Relaxed point defects in PbI2 (R3m)

Each is one defect in a periodic cell, named by the atoms that it adds and removes. Nearby atoms may have rearranged, and its site needn't be the most stable one. Unless it was free, the lattice is the bulk crystal's, which may come from another functional.

One interstitial H atom (HI32Pb16, charge +1), relaxed in r2SCAN+rVV10:
49
Lattice="2.2344 -11.61 0 -11.1718 -3.87 0 0 -5.16 -14.5601" pbc="T T T"
Pb -2.223 -16.711 -14.547
Pb -6.704 -8.981 -14.523
I -8.91 -18.021 -12.651
I -2.204 -6.41 -12.656
I -4.448 -18.003 -12.62
I -6.661 -14.151 -12.632
I -2.196 -14.151 -12.631
I -8.92 -10.269 -12.617
I -4.43 -10.27 -12.642
I 0.036 -10.3 -12.514
H 1.135 -10.983 -10.937
I -9.122 -15.39 -9.489
I -4.471 -15.477 -9.302
I -0.008 -15.477 -9.33
I -6.702 -11.594 -9.324
I -2.33 -11.598 -9.299
I -8.935 -7.74 -9.31
I -4.448 -7.743 -9.318
I -0.052 -7.667 -9.305
Pb -4.523 -12.915 -7.303
Pb -0.147 -12.944 -7.259
Pb -8.977 -12.764 -7.256
Pb -6.678 -9.028 -7.321
Pb -2.249 -9.024 -7.268
Pb -4.46 -5.185 -7.322
Pb -0.015 -5.112 -7.316
Pb -6.596 -16.843 -7.177
I -8.965 -15.475 -5.428
I -4.484 -15.545 -5.251
I -6.753 -11.589 -5.269
I -2.274 -11.642 -5.251
I -8.903 -7.705 -5.253
I -4.462 -7.746 -5.271
I 0.009 -7.696 -5.262
I -2.275 -3.853 -5.273
I -6.664 -14.155 -1.956
I -4.437 -10.277 -1.951
I 0.03 -10.268 -1.961
I -2.211 -6.409 -1.953
I 0.037 -2.544 -1.954
I -8.914 -10.257 -1.941
I -6.684 -6.409 -1.924
I -4.421 -2.561 -1.934
Pb 0.034 -7.751 -0.055
Pb -2.279 -3.789 -0.078
Pb -8.903 -15.447 -0.027
Pb -6.672 -11.569 -0.033
Pb -8.858 -7.675 -0.021
Pb -4.427 -7.7 -0.009

One interstitial H atom (HI32Pb16, atomic moments summing to 0.4 μB), loosely relaxed in r2SCAN+rVV10:
49
Lattice="2.2344 -11.61 0 -11.1718 -3.87 0 0 -5.16 -14.5601" pbc="T T T"
Pb -2.213 -16.712 -14.549
I -4.448 -10.275 -12.653
I -8.927 -18.028 -12.649
I -4.442 -18.018 -12.617
I -6.682 -14.139 -12.644
I -2.205 -14.136 -12.639
I -8.913 -10.286 -12.649
I 0.012 -10.268 -12.63
I -2.2 -6.405 -12.646
H 1.235 -11.014 -10.815
I -9.078 -15.401 -9.475
I -4.452 -15.3 -9.385
I -9.078 -7.821 -9.386
I -4.403 -7.768 -9.363
I -0.084 -15.495 -9.303
I -2.283 -11.581 -9.305
I -6.733 -11.519 -9.296
I -0.045 -7.72 -9.308
Pb -4.549 -12.826 -7.304
Pb -2.231 -9.035 -7.303
Pb -6.721 -8.762 -7.302
Pb -4.723 -5.288 -7.295
Pb -0.104 -5.131 -7.319
Pb -0.144 -13.006 -7.176
Pb -8.925 -12.74 -7.178
Pb -8.311 -5.517 -7.245
I -8.886 -15.523 -5.557
I -4.423 -15.315 -5.18
I -2.258 -11.61 -5.234
I -6.744 -11.524 -5.246
I -9.06 -7.857 -5.196
I -4.418 -7.78 -5.22
I -0.016 -7.724 -5.243
I -2.323 -3.894 -5.247
I -6.69 -14.146 -1.957
I 0.024 -10.284 -1.966
I -6.68 -6.403 -1.96
I 0.019 -2.537 -1.961
I -8.909 -10.286 -1.933
I -4.446 -10.289 -1.937
I -2.213 -6.404 -1.945
I -4.432 -2.527 -1.936
Pb -2.264 -3.79 -0.054
Pb -8.911 -15.45 -0.031
Pb -6.678 -11.577 -0.009
Pb -8.884 -7.684 -0.047
Pb -4.439 -7.696 -0.019
Pb 0.026 -7.734 -0.045
Pb -6.698 -3.82 -0.004
